Relaxed structures: Pmmn RuB2(001) on P-6m2 WC(10-10)

3 cells of RuB2(001) on 5 of WC(10-10), with [100] along [1-210]; the film is strained by +1.7% and +1.5% in the plane and −0.4% along its normal. The learned potential PET-MAD placed the film on the substrate, for up to three pairs of terminations. DFT then relaxed up to 6 Å on each side of the interface, with the rest of the substrate held and the rest of the film rigid, and the same atoms of each slab alone.

The interface (36 B, 25 C, 18 Ru and 25 W atoms), relaxed in r2SCAN+rVV10:
104
Lattice="0 2.9049 0 -14.1644 0 0 0 0 38.4" pbc="T T F"
W -11.334 2.905 7.606
W -8.501 2.905 7.606
W -5.668 2.905 7.606
W -2.835 2.905 7.606
W -0.002 2.905 7.606
C -12.751 1.452 8.333
C -9.918 1.452 8.333
C -7.086 1.452 8.333
C -4.253 1.452 8.333
C -1.42 1.452 8.333
W -11.333 1.453 10.037
W -8.5 1.453 10.037
W -5.667 1.453 10.037
W -2.834 1.453 10.037
W -0.002 1.453 10.037
C -12.753 0 10.893
C -9.92 0 10.893
C -7.087 0 10.893
C -4.254 0 10.893
C -1.421 0 10.893
W -11.332 0 12.567
W -8.499 0 12.567
W -5.666 0 12.567
W -2.833 0 12.567
W 0 0 12.567
C -12.748 1.453 13.406
C -9.915 1.453 13.406
C -7.082 1.453 13.406
C -4.249 1.453 13.406
C -1.416 1.453 13.406
W -14.159 1.452 15.072
W -11.331 1.452 15.076
W -8.504 1.452 15.072
W -5.667 1.452 15.102
W -2.831 1.452 15.102
C -12.741 0 15.905
C -9.922 0 15.905
C -7.079 0 15.937
C -4.249 0 15.939
C -1.419 0 15.936
W -14.143 0 17.58
W -11.331 0 17.602
W -5.694 0 17.648
W -2.804 0 17.648
W -8.519 2.905 17.581
C -4.248 1.452 18.189
C -12.729 1.452 18.282
C -9.934 1.452 18.281
C -7.2 1.452 18.388
C -1.299 1.452 18.388
Ru -13.841 1.452 20.024
Ru -8.828 1.452 20.025
Ru -4.255 1.452 20.173
B -12.191 2.904 20.786
B -10.48 2.904 20.786
B -2.791 0 20.938
B -7.445 2.904 20.919
B -5.716 2.905 20.94
B -1.063 2.905 20.916
B -12.765 1.452 21.913
B -9.907 1.451 21.913
B -8.019 1.452 22.006
B -0.488 1.452 22.005
B -5.18 1.451 22.073
B -3.328 1.452 22.072
Ru -11.336 0 22.868
Ru -6.606 0 22.94
Ru -1.901 0.001 22.939
Ru -13.696 1.45 24.065
Ru -8.976 1.45 24.066
Ru -4.254 1.45 24.12
B -12.267 0.006 24.929
B -7.545 0.006 24.929
B -2.824 0.006 24.929
B -10.406 2.897 24.93
B -5.684 2.897 24.93
B -0.963 2.897 24.93
B -12.765 1.442 26.037
B -8.044 1.442 26.037
B -3.322 1.442 26.037
B -9.906 1.46 26.038
B -5.184 1.46 26.038
B -0.463 1.46 26.038
Ru -11.336 2.903 26.886
Ru -6.614 2.903 26.886
Ru -1.893 2.903 26.886
Ru -13.696 1.452 28.063
Ru -8.974 1.452 28.063
Ru -4.253 1.452 28.063
B -12.293 2.904 28.94
B -10.377 2.904 28.942
B -7.572 2.904 28.94
B -5.655 2.904 28.942
B -2.85 2.904 28.94
B -0.934 2.904 28.942
B -9.837 1.449 30.091
B -5.115 1.449 30.091
B -0.394 1.449 30.091
B -12.833 1.45 30.094
B -8.111 1.45 30.094
B -3.39 1.45 30.094
Ru -11.335 0 30.745
Ru -6.614 0 30.745
Ru -1.892 0 30.745

The strained slab of Pmmn RuB2(001) alone (36 B and 18 Ru atoms), relaxed in r2SCAN+rVV10:
54
Lattice="0 2.9049 0 -14.1644 0 0 0 0 24" pbc="T T F"
Ru -13.696 1.445 6.715
Ru -8.974 1.445 6.715
Ru -4.253 1.445 6.715
B -12.218 2.897 7.395
B -10.452 2.897 7.395
B -7.496 2.897 7.395
B -5.731 2.897 7.395
B -2.775 2.897 7.395
B -1.009 2.897 7.395
B -12.745 1.445 8.548
B -9.925 1.444 8.548
B -8.023 1.445 8.548
B -5.204 1.444 8.548
B -3.302 1.445 8.548
B -0.482 1.444 8.548
Ru -11.335 2.897 9.4
Ru -6.613 2.897 9.4
Ru -1.892 2.897 9.4
Ru -13.696 1.443 10.599
Ru -8.974 1.443 10.599
Ru -4.253 1.443 10.599
B -12.266 2.903 11.446
B -10.405 2.889 11.447
B -7.544 2.903 11.446
B -5.683 2.889 11.447
B -2.823 2.903 11.446
B -0.962 2.889 11.447
B -12.764 1.434 12.554
B -8.043 1.434 12.554
B -3.321 1.434 12.554
B -9.905 1.452 12.555
B -5.183 1.452 12.555
B -0.462 1.452 12.555
Ru -11.335 2.895 13.403
Ru -6.613 2.895 13.403
Ru -1.892 2.895 13.403
Ru -13.695 1.444 14.58
Ru -8.973 1.444 14.58
Ru -4.252 1.444 14.58
B -12.292 2.896 15.457
B -10.376 2.896 15.458
B -7.571 2.896 15.457
B -5.655 2.896 15.458
B -2.85 2.896 15.457
B -0.933 2.896 15.458
B -12.832 1.443 16.61
B -9.836 1.442 16.608
B -8.111 1.443 16.61
B -5.114 1.442 16.608
B -3.389 1.443 16.61
B -0.393 1.442 16.608
Ru -11.334 2.897 17.262
Ru -6.613 2.897 17.262
Ru -1.891 2.897 17.262
